Relaxed structures from a DFT study of an N dangling bond (backed by two Si and one Ga) near the interface of Si3N4 on the polar faces of GaN

They can include metastable forms and reference structures, such as a clean host or a free molecule. Learned potentials proposed many of the starting structures, and made any amorphous part.

A reaction's end (Ga75H23N146Si50), relaxed in r2SCAN:
294
Lattice="11.4786 0 0 -0.4415 11.4701 0 -0.2932 -0.2245 23.9293" pbc="T T T"
H 7.254 10.291 0.022
N 10.162 1.233 0.442
N 0.033 6.631 0.546
N 9.184 4.406 0.688
N 1.688 0.433 0.836
N 6.996 1.966 0.792
N 3.84 2.716 0.84
N 0.763 3.569 0.838
N 6.134 4.982 0.767
N 2.17 8.856 0.826
N 10.541 9.635 0.78
N 4.303 11.093 0.782
N 3.061 5.777 0.86
N 8.307 7.355 0.928
N 5.269 8.078 0.891
N 7.421 10.403 1.01
Ga 8.74 2.5 1.251
Ga 10.137 7.84 1.349
Ga 9.236 10.973 1.314
Ga 6.533 0.273 1.442
Ga 0.406 1.68 1.356
Ga 5.695 3.171 1.406
Ga 10.951 4.876 1.421
Ga 4.755 6.262 1.413
Ga 1.787 7.029 1.362
Ga 0.845 10.182 1.381
Ga 3.374 0.902 1.453
Ga 2.585 4.088 1.464
Ga 7.848 5.561 1.463
Ga 3.921 9.337 1.486
Ga 7.002 8.614 1.559
N 0.36 1.739 3.333
N 8.802 2.503 3.267
N 10.971 4.83 3.34
N 1.697 7.086 3.347
N 10.111 7.844 3.31
N 9.226 10.936 3.293
N 6.54 0.195 3.395
N 3.479 0.945 3.401
N 5.661 3.259 3.365
N 2.574 4.001 3.404
N 7.881 5.547 3.382
N 4.82 6.314 3.382
N 3.916 9.359 3.404
N 0.82 10.119 3.355
N 7.008 8.61 3.462
Ga 1.686 0.447 3.981
Ga 10.096 1.234 3.988
Ga 7.019 1.994 3.957
Ga 3.907 2.733 4.02
Ga 0.808 3.507 3.995
Ga 9.216 4.265 3.984
Ga 6.108 5.028 4.019
Ga 3.03 5.805 3.981
Ga -0.047 6.599 4.016
Ga 8.357 7.332 4.018
Ga 2.128 8.857 4.013
Ga 10.535 9.644 3.971
Ga 7.463 10.425 4.003
Ga 4.351 11.153 4.046
Ga 5.235 8.08 4.055
N 7.017 1.983 5.928
N 0.816 3.505 5.95
N 9.223 4.27 5.935
N 3.03 5.801 5.943
N 10.533 9.641 5.929
N 1.696 0.45 5.952
N 10.099 1.219 5.951
N 3.912 2.74 5.967
N 6.125 5.029 5.96
N -0.059 6.576 5.962
N 8.351 7.338 5.959
N 5.236 8.089 5.988
N 2.139 8.865 5.96
N 7.464 10.409 5.954
N 4.354 11.15 5.987
Ga 6.569 0.202 6.591
Ga 3.461 0.96 6.601
Ga 0.386 1.725 6.616
Ga 8.772 2.488 6.587
Ga 5.682 3.24 6.587
Ga 2.586 4.018 6.592
Ga 10.988 4.782 6.594
Ga 7.893 5.547 6.567
Ga 4.792 6.294 6.598
Ga 1.72 7.078 6.591
Ga 10.111 7.872 6.602
Ga 7.012 8.62 6.575
Ga 3.902 9.364 6.605
Ga 0.816 10.139 6.603
Ga 9.225 10.907 6.608
N 3.472 0.961 8.548
N 8.768 2.492 8.541
N 5.679 3.233 8.537
N 2.592 4.011 8.547
N 11.004 4.778 8.548
N 7.893 5.558 8.507
N 4.798 6.281 8.545
N 1.726 7.076 8.533
N 7.006 8.622 8.519
N 3.9 9.347 8.544
N 6.561 0.186 8.551
N 0.399 1.714 8.586
N 10.119 7.895 8.552
N 0.826 10.126 8.566
N 9.225 10.906 8.57
Ga 9.218 4.293 9.14
Ga -0.044 6.589 9.142
Ga 8.344 7.349 9.122
Ga 5.243 8.075 9.137
Ga 1.735 0.42 9.229
Ga 10.095 1.225 9.201
Ga 6.999 1.97 9.18
Ga 3.91 2.742 9.204
Ga 0.854 3.497 9.236
Ga 6.139 5.01 9.158
Ga 3.023 5.79 9.198
Ga 2.142 8.847 9.217
Ga 7.455 10.393 9.187
Ga 4.332 11.131 9.164
Ga 10.558 9.675 9.277
N 8.352 7.376 11.038
N 6.988 1.95 11.145
N 9.209 4.332 11.072
N 6.152 4.977 11.111
N 3.014 5.79 11.145
N -0.053 6.62 11.065
N 5.254 8.038 11.073
N 4.299 11.077 11.098
N 1.779 0.373 11.174
N 10.062 1.25 11.15
N 3.909 2.744 11.159
N 0.862 3.487 11.222
N 2.154 8.813 11.175
N 7.44 10.391 11.157
N 10.565 9.741 11.309
Ga 6.483 0.146 11.716
Ga 8.745 2.562 11.702
Ga 10.983 4.846 11.663
Ga 7.878 5.625 11.72
Ga 4.805 6.245 11.704
Ga 10.1 7.896 11.731
Ga 7.002 8.587 11.701
Ga 3.937 9.272 11.741
Ga 3.507 0.945 11.834
Ga 0.405 1.598 11.814
Ga 5.67 3.209 11.773
Ga 1.683 7.037 11.821
Ga 2.618 4.034 11.917
Ga 9.136 10.998 11.87
Ga 0.943 10.098 11.997
H -0.213 3.068 13.049
H 10.575 2.857 13.202
H 0.385 1.047 13.297
H 3.726 1.1 13.421
N 6.088 0.002 13.547
N 8.76 2.984 13.584
N 10.763 5.225 13.611
N 8.059 5.816 13.642
N 5.016 6.104 13.601
N 9.99 7.851 13.631
N 6.973 8.311 13.597
N 1.391 7.131 13.743
N 4.052 8.68 13.741
N 2.951 4.277 13.8
N 8.994 0.014 13.943
N 5.566 3.125 13.862
H -0.041 4.581 14.048
N 1.56 9.82 13.957
H 6.548 3.354 14.066
Si 9.096 4.603 14.109
H 4.255 9.62 14.117
Si 8.394 7.454 14.151
Si 5.49 7.615 14.195
Si -0.233 6.86 14.271
Si 4.56 4.648 14.354
Si 2.375 8.341 14.481
H 9.302 10.998 14.487
Si 5.57 1.321 14.583
H 0.533 2.572 14.591
Si 6.934 11.162 14.624
Si 8.769 1.724 14.738
N 0.574 3.384 15.197
Si 0.878 10.604 15.245
N 7.211 1.353 15.319
Si 2.188 3.917 15.278
N 1.503 0.809 15.524
N 10.653 10.645 15.68
N 9.198 4.345 15.771
N 4.631 0.445 15.908
N 10.085 1.851 15.88
N 3.368 2.732 15.852
N 5.685 7.644 15.909
N 8.463 7.873 15.861
N 6.57 10.165 15.935
N -0.392 6.805 16.023
N 4.706 4.828 16.088
Si 10.61 3.468 16.184
N 2.798 8.048 16.171
Si -0.128 0.804 16.281
Si 3.005 1.174 16.291
H 9.065 5.137 16.387
N 1.954 5.269 16.401
Si 7.027 8.584 16.45
Si 9.798 7.595 16.906
Si 4.367 7.928 16.904
N 1.277 10.03 16.893
Si 5.258 10.862 16.925
Si 4.535 3.337 16.985
H 6.409 2.045 17.063
Si 3.449 5.394 17.207
Si 0.5 5.764 17.158
Si -0.373 10.202 17.3
N 4.239 9.575 17.541
N 11.068 4.22 17.622
Si 2.5 9.171 17.602
N 5.688 2.353 17.723
H 6.804 6.046 17.844
N 2.582 1.353 17.939
N 10.296 8.922 17.95
N -0.164 0.323 18.002
N 9.39 6.441 18.093
N 4.063 6.698 18.105
N 6.848 0.116 18.177
N 3.493 4.001 18.2
N 7.08 8.763 18.161
H 2.027 0.618 18.348
N 0.6 6.753 18.595
H 8.718 2.15 18.693
Si 7.921 5.993 18.801
Si 2.665 2.734 18.942
Si 7.366 10.358 18.886
N 9.637 2.211 19.122
Si 10.057 3.892 19.058
Si 5.911 1.272 19.155
N 8.35 4.428 19.341
N 2.101 8.853 19.339
Si 10.352 0.688 19.424
Si 10.561 6.516 19.378
N 8.971 10.674 19.512
Si 6.497 8.124 19.728
Si 10.105 9.3 19.653
Si 4.273 6.277 19.83
Si 1.601 7.272 19.948
N 4.972 -0.064 19.956
N 1.289 3.03 19.967
N 3.803 2.304 20.131
N 10.923 4.982 20.083
N 5.424 4.902 20.171
N 2.561 5.862 20.276
N 7.494 6.86 20.256
N 9.895 7.774 20.325
N 4.889 7.923 20.28
N 6.634 9.754 20.323
N 6.396 2.474 20.371
Si 7.111 4.039 20.441
N 2.137 0.321 20.513
Si 1.119 4.656 20.617
N -0.033 9.892 20.605
Si 1.713 10.066 20.588
Si 3.771 0.742 20.8
Si 4.892 3.369 20.76
Si 4.775 9.737 20.808
N 10.984 0.938 21.137
Si 1.125 1.6 21.058
H -0.392 10.706 21.121
Si 8.69 7.374 21.478
H 0.161 8.235 21.529
N 0.702 7.371 21.569
N 3.133 9.877 21.681
Si 7.256 10.098 21.921
N 8.359 0.289 22.149
N 7.363 4.302 22.178
N 0.772 4.832 22.326
N 8.202 8.75 22.326
N 4.516 3.638 22.419
N 9.544 6.029 22.369
N 5.526 10.148 22.408
H 7.56 0.827 22.507
N 4.075 0.94 22.476
Si 9.8 1.261 22.502
N 1.673 2.303 22.54
N 10.12 3.036 22.522
H 5.496 6.121 22.569
Si -0.165 6.24 22.654
Si 8.968 4.398 22.841
Si 5.787 4.724 22.948
Si 3.427 2.407 23.049
Si 0.379 3.354 23.046
Si 4.048 10.828 22.962
H 1.935 8.628 23.733
H 10.175 9.393 23.688
H 7.958 7.281 23.847
H 5.017 7.907 23.8

A reaction's end (Ga75H23N146Si50), relaxed in r2SCAN:
294
Lattice="11.4786 0 0 -0.4415 11.4701 0 -0.2932 -0.2245 23.9293" pbc="T T T"
H 7.236 10.323 0.02
N 10.149 1.25 0.443
N 0.022 6.647 0.542
N 9.172 4.421 0.684
N 1.675 0.452 0.838
N 6.982 1.984 0.795
N 3.827 2.732 0.836
N 0.751 3.584 0.834
N 6.121 4.999 0.76
N 2.157 8.875 0.828
N 10.529 9.654 0.779
N 4.291 11.11 0.78
N 3.046 5.795 0.861
N 8.294 7.374 0.923
N 5.254 8.098 0.889
N 7.407 10.423 1.009
Ga 8.727 2.517 1.249
Ga 10.125 7.858 1.343
Ga 9.222 10.991 1.314
Ga 6.517 0.292 1.444
Ga 0.393 1.698 1.357
Ga 5.68 3.19 1.404
Ga 10.94 4.893 1.416
Ga 4.742 6.28 1.409
Ga 1.773 7.048 1.362
Ga 0.831 10.202 1.382
Ga 3.362 0.921 1.452
Ga 2.572 4.104 1.461
Ga 7.835 5.579 1.455
Ga 3.906 9.357 1.489
Ga 6.988 8.633 1.553
N 0.347 1.762 3.335
N 8.786 2.524 3.266
N 10.958 4.852 3.336
N 1.683 7.11 3.348
N 10.097 7.866 3.306
N 9.211 10.958 3.294
N 6.522 0.217 3.397
N 3.463 0.969 3.403
N 5.643 3.281 3.365
N 2.56 4.022 3.405
N 7.865 5.569 3.376
N 4.805 6.336 3.38
N 3.899 9.384 3.408
N 0.806 10.144 3.357
N 6.992 8.632 3.457
Ga 1.672 0.471 3.986
Ga 10.082 1.257 3.988
Ga 7.002 2.017 3.954
Ga 3.89 2.755 4.026
Ga 0.793 3.529 3.996
Ga 9.201 4.288 3.978
Ga 6.092 5.05 4.016
Ga 3.014 5.827 3.98
Ga -0.061 6.622 4.012
Ga 8.342 7.355 4.01
Ga 2.112 8.882 4.017
Ga 10.522 9.666 3.97
Ga 7.446 10.447 4
Ga 5.219 8.103 4.051
Ga 4.333 11.178 4.053
N 6.997 2.01 5.925
N 9.207 4.297 5.929
N 3.012 5.826 5.946
N 10.522 9.667 5.93
N 1.679 0.479 5.96
N 10.085 1.246 5.952
N 3.892 2.765 5.978
N 0.801 3.531 5.952
N 6.106 5.054 5.958
N -0.075 6.603 5.96
N 8.336 7.366 5.951
N 5.218 8.116 5.985
N 2.12 8.897 5.966
N 7.445 10.435 5.951
N 4.333 11.182 5.997
Ga 6.553 0.231 6.591
Ga 3.436 0.988 6.621
Ga 0.371 1.753 6.622
Ga 8.753 2.515 6.579
Ga 5.665 3.265 6.589
Ga 2.567 4.045 6.601
Ga 10.971 4.809 6.59
Ga 7.876 5.575 6.558
Ga 4.775 6.321 6.595
Ga 1.703 7.107 6.591
Ga 10.095 7.899 6.597
Ga 6.996 8.645 6.569
Ga 3.886 9.391 6.606
Ga 0.8 10.173 6.619
Ga 9.209 10.931 6.6
N 8.747 2.522 8.529
N 5.658 3.26 8.542
N 10.987 4.811 8.543
N 7.874 5.589 8.494
N 4.781 6.312 8.541
N 1.709 7.113 8.533
N 10.104 7.927 8.546
N 6.99 8.647 8.511
N 3.885 9.378 8.545
N 6.544 0.217 8.553
N 3.438 0.992 8.582
N 0.381 1.749 8.598
N 2.567 4.042 8.563
N 0.811 10.173 8.593
N 9.21 10.928 8.556
Ga 9.197 4.323 9.124
Ga -0.061 6.623 9.137
Ga 8.328 7.377 9.117
Ga 5.229 8.105 9.135
Ga 10.071 1.248 9.18
Ga 6.984 2.001 9.188
Ga 3.891 2.78 9.217
Ga 0.823 3.534 9.25
Ga 6.123 5.042 9.152
Ga 3.006 5.827 9.195
Ga 2.128 8.883 9.222
Ga 7.442 10.416 9.176
Ga 4.317 11.161 9.159
Ga 1.697 0.465 9.287
Ga 10.538 9.703 9.282
N 9.19 4.363 11.047
N 8.342 7.401 11.031
N 10.04 1.261 11.109
N 6.137 5.013 11.098
N 3.001 5.835 11.14
N -0.065 6.657 11.057
N 5.244 8.074 11.071
N 7.435 10.409 11.137
N 4.282 11.109 11.098
N 6.981 1.98 11.155
N 3.892 2.792 11.185
N 2.143 8.859 11.179
N 1.721 0.455 11.287
N 0.817 3.542 11.255
N 10.552 9.769 11.315
Ga 6.488 0.163 11.706
Ga 8.764 2.586 11.692
Ga 10.95 4.891 11.655
Ga 7.865 5.649 11.712
Ga 4.797 6.28 11.701
Ga 10.086 7.922 11.731
Ga 6.997 8.611 11.701
Ga 3.517 0.99 11.8
Ga 5.675 3.254 11.791
Ga 1.668 7.078 11.817
Ga 3.931 9.302 11.753
Ga 0.315 1.723 11.857
Ga 2.593 4.099 11.928
Ga 9.12 11.024 11.87
Ga 0.923 10.123 12.014
H 4.096 1.162 13.437
H 0 1.47 13.372
H 2.331 2.233 13.413
N 6.114 -0.084 13.521
N 8.936 2.974 13.543
N 10.784 5.224 13.585
N 8.076 5.801 13.626
N 5.021 6.137 13.593
N 9.991 7.846 13.629
N 6.983 8.31 13.591
H 1.951 1.665 13.715
N 1.391 7.155 13.738
N 4.051 8.705 13.742
N 5.579 3.184 13.843
N 2.946 4.353 13.804
N 9.022 0.005 13.923
H -0.025 4.559 14.003
N 1.561 9.842 13.963
H 6.545 3.412 14.101
Si 9.138 4.593 14.077
Si 8.395 7.442 14.147
H 4.26 9.645 14.116
Si 5.493 7.641 14.191
Si 4.562 4.684 14.347
Si -0.227 6.859 14.266
H 0.403 2.678 14.445
Si 5.503 1.28 14.473
Si 2.379 8.356 14.482
H 9.324 10.985 14.469
Si 6.954 11.173 14.611
Si 8.799 1.728 14.696
N 0.535 3.412 15.144
N 7.207 1.375 15.219
Si 2.163 3.929 15.26
Si 0.869 10.597 15.264
N 1.489 0.803 15.523
N 9.188 4.346 15.744
N 10.645 10.641 15.689
N 3.344 2.735 15.825
N 4.622 0.433 15.883
N 10.064 1.848 15.906
N 5.685 7.661 15.904
N 8.46 7.87 15.857
N 6.586 10.182 15.932
N -0.397 6.803 16.016
N 4.698 4.837 16.081
Si 10.593 3.47 16.169
N 2.795 8.054 16.168
Si -0.143 0.807 16.284
Si 3.005 1.174 16.282
H 9.031 5.136 16.356
N 1.94 5.264 16.4
Si 7.03 8.598 16.445
Si 9.794 7.595 16.9
Si 4.366 7.934 16.9
N 1.272 10.031 16.902
Si 5.256 10.87 16.907
H 6.382 2.034 17.026
Si 4.522 3.337 16.957
Si 3.441 5.396 17.2
Si 0.487 5.761 17.154
Si -0.379 10.205 17.311
N 4.24 9.58 17.537
N 11.058 4.216 17.61
Si 2.502 9.175 17.605
N 5.672 2.346 17.695
H 6.798 6.055 17.837
N 2.581 1.353 17.929
N 10.289 8.922 17.95
N -0.165 0.325 18.007
N 9.385 6.443 18.089
N 4.054 6.702 18.098
N 6.844 0.125 18.168
N 3.487 3.997 18.183
N 7.078 8.771 18.157
H 2.031 0.615 18.341
H 8.73 2.145 18.648
N 0.592 6.754 18.59
Si 7.914 6 18.794
Si 2.658 2.736 18.932
Si 7.359 10.366 18.88
Si 10.048 3.892 19.049
Si 5.903 1.279 19.138
N 9.626 2.212 19.124
N 8.342 4.433 19.332
N 2.096 8.856 19.339
Si 10.345 0.692 19.424
Si 10.554 6.519 19.374
N 8.964 10.678 19.511
Si 6.49 8.131 19.722
Si 10.096 9.303 19.652
Si 4.266 6.285 19.823
N 4.964 -0.056 19.949
Si 1.594 7.274 19.942
N 1.281 3.034 19.958
N 3.791 2.312 20.126
N 10.914 4.983 20.075
N 5.415 4.91 20.164
N 7.486 6.867 20.25
N 2.554 5.864 20.268
N 9.888 7.776 20.323
N 4.882 7.93 20.274
N 6.626 9.762 20.318
N 6.383 2.483 20.355
Si 7.103 4.044 20.432
N 2.13 0.326 20.509
Si 1.111 4.659 20.609
N -0.04 9.896 20.603
Si 1.706 10.071 20.586
Si 3.764 0.75 20.794
Si 4.882 3.377 20.75
Si 4.769 9.747 20.803
N 10.976 0.945 21.137
Si 1.118 1.607 21.052
H -0.398 10.711 21.118
Si 8.681 7.379 21.473
H 0.156 8.242 21.523
N 0.696 7.377 21.563
N 3.126 9.886 21.679
Si 7.248 10.104 21.917
N 8.352 0.295 22.149
N 7.353 4.307 22.171
N 0.762 4.84 22.32
N 8.192 8.755 22.322
N 4.508 3.648 22.411
N 9.535 6.036 22.365
N 5.518 10.158 22.406
H 7.552 0.833 22.506
N 4.066 0.95 22.471
Si 9.792 1.27 22.5
N 1.663 2.312 22.535
N 10.109 3.045 22.52
H 5.488 6.132 22.559
Si -0.173 6.248 22.648
Si 8.958 4.406 22.835
Si 5.777 4.734 22.939
Si 3.417 2.418 23.043
Si 0.369 3.364 23.041
Si 4.039 10.839 22.958
H 1.922 8.649 23.735
H 10.165 9.414 23.687
H 7.946 7.305 23.842
H 4.998 7.929 23.799

A reaction's end (Ga75H23N146Si50), relaxed in r2SCAN:
294
Lattice="11.4786 0 0 -0.4415 11.4701 0 -0.2932 -0.2245 23.9293" pbc="T T T"
H 7.228 10.319 0.02
N 10.141 1.246 0.443
N 0.014 6.644 0.542
N 9.164 4.418 0.684
N 1.667 0.449 0.838
N 6.974 1.981 0.795
N 3.819 2.73 0.836
N 0.743 3.581 0.834
N 6.112 4.996 0.76
N 2.148 8.872 0.828
N 10.52 9.651 0.779
N 4.283 11.107 0.78
N 3.038 5.792 0.861
N 8.285 7.371 0.923
N 5.245 8.094 0.889
N 7.399 10.42 1.009
Ga 8.719 2.514 1.249
Ga 10.116 7.855 1.343
Ga 9.214 10.988 1.314
Ga 6.509 0.289 1.444
Ga 0.384 1.695 1.357
Ga 5.672 3.187 1.404
Ga 10.931 4.89 1.416
Ga 4.733 6.277 1.409
Ga 1.765 7.045 1.361
Ga 0.823 10.199 1.382
Ga 3.353 0.918 1.452
Ga 2.564 4.101 1.461
Ga 7.826 5.576 1.455
Ga 3.898 9.354 1.489
Ga 6.98 8.63 1.553
N 0.338 1.759 3.335
N 8.778 2.521 3.266
N 10.95 4.849 3.336
N 1.675 7.107 3.348
N 10.089 7.863 3.306
N 9.203 10.955 3.294
N 6.514 0.214 3.397
N 3.455 0.966 3.403
N 5.634 3.278 3.365
N 2.552 4.019 3.405
N 7.857 5.566 3.376
N 4.796 6.333 3.38
N 3.891 9.381 3.408
N 0.797 10.141 3.357
N 6.984 8.629 3.457
Ga 1.663 0.468 3.985
Ga 10.074 1.254 3.988
Ga 6.993 2.014 3.954
Ga 3.882 2.752 4.026
Ga 0.785 3.526 3.996
Ga 9.193 4.285 3.978
Ga 6.084 5.047 4.016
Ga 3.006 5.824 3.98
Ga -0.07 6.619 4.012
Ga 8.334 7.352 4.01
Ga 2.103 8.879 4.017
Ga 10.514 9.663 3.97
Ga 7.438 10.444 3.999
Ga 5.211 8.1 4.051
Ga 4.325 11.175 4.053
N 6.989 2.007 5.925
N 9.199 4.294 5.929
N 3.004 5.823 5.946
N 10.514 9.664 5.93
N 1.67 0.476 5.96
N 10.076 1.243 5.952
N 3.883 2.762 5.978
N 0.792 3.528 5.952
N 6.098 5.051 5.958
N -0.083 6.6 5.96
N 8.327 7.363 5.951
N 5.209 8.113 5.985
N 2.112 8.894 5.966
N 7.437 10.432 5.951
N 4.324 11.179 5.997
Ga 6.545 0.228 6.591
Ga 3.428 0.985 6.621
Ga 0.363 1.75 6.622
Ga 8.744 2.512 6.579
Ga 5.656 3.262 6.589
Ga 2.558 4.043 6.601
Ga 10.963 4.806 6.59
Ga 7.868 5.572 6.558
Ga 4.767 6.318 6.595
Ga 1.695 7.104 6.591
Ga 10.087 7.896 6.597
Ga 6.987 8.642 6.569
Ga 3.877 9.388 6.606
Ga 0.792 10.17 6.619
Ga 9.2 10.928 6.6
N 8.738 2.519 8.529
N 5.649 3.257 8.542
N 10.978 4.808 8.543
N 7.865 5.586 8.494
N 4.772 6.309 8.541
N 1.701 7.11 8.533
N 10.095 7.924 8.547
N 6.982 8.644 8.511
N 3.876 9.375 8.545
N 6.535 0.214 8.553
N 3.429 0.989 8.582
N 0.373 1.746 8.598
N 2.558 4.039 8.563
N 0.802 10.17 8.593
N 9.202 10.925 8.556
Ga 9.188 4.32 9.124
Ga -0.07 6.62 9.137
Ga 8.32 7.374 9.117
Ga 5.221 8.102 9.135
Ga 10.062 1.245 9.181
Ga 6.976 1.998 9.188
Ga 3.883 2.777 9.217
Ga 0.814 3.531 9.249
Ga 6.114 5.039 9.152
Ga 2.998 5.824 9.195
Ga 2.119 8.88 9.222
Ga 7.433 10.413 9.176
Ga 4.308 11.158 9.159
Ga 1.688 0.462 9.287
Ga 10.53 9.7 9.282
N 9.181 4.361 11.047
N 8.333 7.398 11.031
N 10.031 1.258 11.109
N 6.129 5.01 11.098
N 2.993 5.832 11.139
N -0.073 6.654 11.057
N 5.235 8.071 11.071
N 7.427 10.406 11.137
N 4.274 11.106 11.098
N 6.972 1.977 11.155
N 3.883 2.789 11.184
N 2.134 8.856 11.179
N 1.713 0.452 11.287
N 0.809 3.54 11.255
N 10.543 9.765 11.315
Ga 6.48 0.16 11.706
Ga 8.755 2.584 11.692
Ga 10.941 4.888 11.655
Ga 7.857 5.646 11.712
Ga 4.788 6.277 11.702
Ga 10.078 7.919 11.731
Ga 6.988 8.609 11.701
Ga 3.509 0.987 11.8
Ga 5.666 3.251 11.792
Ga 1.659 7.075 11.817
Ga 3.922 9.299 11.753
Ga 0.306 1.721 11.856
Ga 2.585 4.097 11.927
Ga 9.111 11.021 11.87
Ga 0.914 10.12 12.014
H 4.088 1.159 13.435
H -0.007 1.469 13.371
H 2.327 2.234 13.413
N 6.105 -0.087 13.522
N 8.927 2.97 13.543
N 10.775 5.221 13.585
N 8.067 5.798 13.626
N 5.012 6.134 13.593
N 9.983 7.843 13.629
N 6.974 8.307 13.591
H 1.941 1.668 13.71
N 1.383 7.151 13.738
N 4.042 8.702 13.742
N 5.57 3.181 13.843
N 2.938 4.35 13.804
N 9.014 0.002 13.924
H -0.035 4.555 14.004
N 1.552 9.839 13.963
H 6.537 3.409 14.101
Si 9.129 4.59 14.077
Si 8.386 7.439 14.148
H 4.251 9.642 14.116
Si 5.485 7.637 14.191
Si 4.553 4.681 14.347
Si -0.236 6.856 14.266
H 0.392 2.677 14.445
Si 5.495 1.278 14.473
Si 2.371 8.353 14.482
H 9.316 10.983 14.47
Si 6.945 11.17 14.611
Si 8.79 1.725 14.696
N 0.525 3.409 15.144
N 7.198 1.371 15.219
Si 2.154 3.926 15.259
Si 0.86 10.594 15.264
N 1.48 0.8 15.524
N 9.179 4.343 15.744
N 10.636 10.639 15.689
N 3.335 2.732 15.824
N 4.614 0.43 15.883
N 10.055 1.845 15.906
N 5.676 7.658 15.904
N 8.452 7.868 15.857
N 6.577 10.18 15.932
N -0.406 6.8 16.016
N 4.689 4.834 16.081
Si 10.584 3.467 16.169
N 2.787 8.051 16.168
Si -0.151 0.804 16.284
Si 2.996 1.171 16.282
H 9.021 5.132 16.356
N 1.931 5.261 16.4
Si 7.021 8.595 16.445
Si 9.786 7.593 16.9
Si 4.358 7.931 16.9
N 1.263 10.027 16.902
Si 5.247 10.867 16.907
H 6.374 2.031 17.026
Si 4.513 3.334 16.956
Si 3.432 5.393 17.2
Si 0.478 5.758 17.154
Si -0.388 10.202 17.31
N 4.231 9.578 17.537
N 11.049 4.213 17.61
Si 2.493 9.171 17.604
N 5.664 2.344 17.695
H 6.789 6.052 17.837
N 2.573 1.351 17.928
N 10.28 8.919 17.95
N -0.174 0.322 18.007
N 9.376 6.44 18.089
N 4.046 6.699 18.099
N 6.835 0.122 18.168
N 3.479 3.994 18.183
N 7.069 8.768 18.157
H 2.022 0.612 18.34
H 8.721 2.142 18.647
N 0.584 6.751 18.59
Si 7.905 5.997 18.794
Si 2.649 2.733 18.932
Si 7.35 10.363 18.88
Si 10.039 3.889 19.05
Si 5.895 1.276 19.138
N 9.617 2.209 19.124
N 8.333 4.43 19.332
N 2.088 8.853 19.339
Si 10.336 0.689 19.424
Si 10.545 6.516 19.374
N 8.956 10.675 19.511
Si 6.482 8.129 19.722
Si 10.088 9.3 19.652
Si 4.257 6.282 19.823
N 4.956 -0.058 19.949
Si 1.585 7.271 19.942
N 1.272 3.031 19.958
N 3.782 2.309 20.126
N 10.905 4.98 20.075
N 5.407 4.907 20.164
N 7.478 6.864 20.25
N 2.545 5.861 20.268
N 9.879 7.773 20.323
N 4.873 7.927 20.274
N 6.617 9.759 20.318
N 6.375 2.48 20.354
Si 7.094 4.041 20.432
N 2.121 0.323 20.509
Si 1.102 4.656 20.609
N -0.049 9.893 20.603
Si 1.698 10.068 20.586
Si 3.755 0.747 20.794
Si 4.873 3.374 20.75
Si 4.76 9.744 20.802
N 10.967 0.942 21.137
Si 1.109 1.604 21.052
H -0.407 10.708 21.118
Si 8.673 7.376 21.473
H 0.148 8.239 21.523
N 0.687 7.374 21.563
N 3.118 9.883 21.678
Si 7.239 10.101 21.917
N 8.343 0.293 22.149
N 7.344 4.304 22.171
N 0.754 4.837 22.32
N 8.184 8.753 22.322
N 4.499 3.645 22.411
N 9.527 6.033 22.365
N 5.51 10.155 22.406
H 7.543 0.831 22.504
N 4.058 0.947 22.472
Si 9.783 1.267 22.5
N 1.655 2.309 22.535
N 10.101 3.042 22.52
H 5.479 6.13 22.559
Si -0.182 6.245 22.648
Si 8.949 4.403 22.835
Si 5.768 4.731 22.939
Si 3.409 2.415 23.043
Si 0.361 3.361 23.041
Si 4.031 10.836 22.958
H 1.913 8.646 23.735
H 10.156 9.411 23.687
H 7.938 7.301 23.842
H 4.99 7.926 23.799
